Relaxed crystal structures

CuMgO2 (Cmme), relaxed in r2SCAN+U+rVV10:
{"group": "Cmme", "cell": {"a": 6.046, "b": 8.149, "c": 3.04}, "sites": [["Cu", "4e", 0.25, 0.25, 0], ["Mg", "4d", 0, 0, 0.5], ["O", "4a", 0.25, 0, 0], ["O", "4g", 0, 0.25, 0.4057]]}

Li2CuO2 (Immm), relaxed in r2SCAN+U+rVV10:
{"group": "Immm", "cell": {"a": 3.63, "b": 2.855, "c": 9.27}, "sites": [["Cu", "2a", 0, 0, 0], ["O", "4j", 0.5, 0, 0.3563], ["Li", "4i", 0, 0, 0.2881]]}

CuMg(OH)4 (C2/c), relaxed in r2SCAN+U+rVV10:
{"group": "I2/a", "cell": {"a": 6.7, "b": 8.272, "c": 6.273, "beta": 79.94}, "sites": [["Cu", "4a", 0, 0, 0], ["Mg", "4d", 0.25, 0.25, 0.25], ["O", "8f", 0.2785, 0.0021, 0.2484], ["O", "8f", 0.0458, 0.2307, 0.037], ["H", "8f", 0.3505, -0.0289, 0.3627], ["H", "8f", -0.0783, 0.2841, 0.1016]]}

CuMg(OH)4 (P21/c), relaxed in r2SCAN+U+rVV10:
{"group": "P2_1/n", "cell": {"a": 3.158, "b": 4.55, "c": 21.409, "beta": 92.12}, "sites": [["Mg", "4e", 0.2627, -0.0055, 0.0629], ["Cu", "4e", -0.1032, 0.038, 0.1916], ["O", "4e", 0.2481, 0.226, -0.02], ["O", "4e", -0.231, 0.2267, 0.1068], ["O", "4e", 0.2541, -0.2399, 0.144], ["O", "4e", -0.4755, 0.318, 0.2303], ["H", "4e", 0.2384, 0.4366, -0.0236], ["H", "4e", -0.3656, 0.4162, 0.1117], ["H", "4e", 0.0752, -0.4116, 0.1404], ["H", "4e", -0.5236, 0.4875, 0.2032]]}

CuMg(OH)4 (P-1), relaxed in r2SCAN+U+rVV10:
{"group": "P-1", "cell": {"a": 5.919, "b": 6.171, "c": 9.325, "alpha": 89.34, "beta": 89.76, "gamma": 89.3}, "sites": [["Cu", "1a", 0, 0, 0], ["Cu", "1c", 0, 0.5, 0], ["Cu", "2i", 0.2379, 0.2451, 0.2577], ["Mg", "2i", 0.7393, 0.2398, 0.2477], ["Mg", "1f", 0.5, 0, 0.5], ["Mg", "1h", 0.5, 0.5, 0.5], ["O", "2i", -0.2508, 0.2087, 0.0292], ["O", "2i", 0.2048, 0.2497, -0.0139], ["O", "2i", 0.0058, 0.0237, 0.2614], ["O", "2i", 0.0004, 0.4619, 0.2137], ["O", "2i", 0.477, 0.0255, 0.2791], ["O", "2i", 0.4761, 0.4637, 0.265], ["O", "2i", 0.271, 0.2543, 0.5135], ["O", "2i", 0.729, 0.2537, 0.47], ["H", "2i", -0.3987, 0.1583, 0.0034], ["H", "2i", 0.2544, 0.241, -0.1125], ["H", "2i", 0.0243, -0.0306, 0.3583], ["H", "2i", 0.0405, 0.5986, 0.2551], ["H", "2i", 0.4126, -0.1015, 0.2378], ["H", "2i", 0.4455, 0.552, 0.1813], ["H", "2i", 0.2181, 0.2572, 0.6112], ["H", "2i", 0.8858, 0.2764, 0.4927]]}

CuMg(OH)3 (P212121), relaxed in r2SCAN+U+rVV10:
{"group": "P2_12_12_1", "cell": {"a": 10.387, "b": 8.655, "c": 3.069}, "sites": [["Cu", "4a", -0.129, 0.4632, -0.0286], ["Mg", "4a", -0.154, 0.103, 0.5998], ["O", "4a", -0.1484, -0.0513, 0.1011], ["O", "4a", -0.1859, 0.2641, 0.098], ["O", "4a", 0.0438, 0.1504, 0.64], ["H", "4a", -0.0932, -0.1401, 0.0591], ["H", "4a", -0.277, 0.2773, 0.1573], ["H", "4a", 0.0466, 0.1695, 0.9513]]}

CuMg(OH)4 (P-1), relaxed in r2SCAN+U+rVV10:
{"group": "P-1", "cell": {"a": 3.189, "b": 6.035, "c": 4.591, "alpha": 89.35, "beta": 86.1, "gamma": 117.3}, "sites": [["Mg", "1a", 0, 0, 0], ["Cu", "1c", 0, 0.5, 0], ["O", "2i", -0.3674, 0.1685, 0.2146], ["O", "2i", 0.273, 0.3274, -0.2471], ["H", "2i", -0.426, 0.1811, 0.4214], ["H", "2i", 0.2131, 0.3504, -0.4454]]}
